Relaxed structures: Co3N

In Co3N, every Co atom was replaced by Fe or Ni. Each began in the structure of Co3N, and the atoms and the lattice relaxed within its symmetry.

Co3N (P6322), spin-polarized, relaxed in PBEsol (VASP):
{"group": "P6_322", "cell": {"a": 4.464, "c": 4.276}, "sites": [["Co", "6g", 0, 0.3251, 0], ["N", "2c", "1/3", "2/3", 0.25]]}

Co3N (P6322), spin-polarized, relaxed in LDA (Quantum ESPRESSO):
{"group": "P6_322", "cell": {"a": 4.414, "c": 4.238}, "sites": [["Co", "6g", 0, 0.3242, 0], ["N", "2c", "1/3", "2/3", 0.25]]}

Fe3N (P6322), spin-polarized, relaxed in PBEsol (VASP):
{"group": "P6_322", "cell": {"a": 4.578, "c": 4.263}, "sites": [["Fe", "6g", 0, 0.3251, 0], ["N", "2c", "1/3", "2/3", 0.25]]}

Fe3N (P6322), spin-polarized, relaxed in LDA (Quantum ESPRESSO):
{"group": "P6_322", "cell": {"a": 4.501, "c": 4.221}, "sites": [["Fe", "6g", 0, 0.3252, 0], ["N", "2c", "1/3", "2/3", 0.25]]}

Ni3N (P6322), relaxed in PBEsol (VASP):
{"group": "P6_322", "cell": {"a": 4.55, "c": 4.241}, "sites": [["N", "2c", "1/3", "2/3", 0.25], ["Ni", "6g", 0, 0.3288, 0]]}
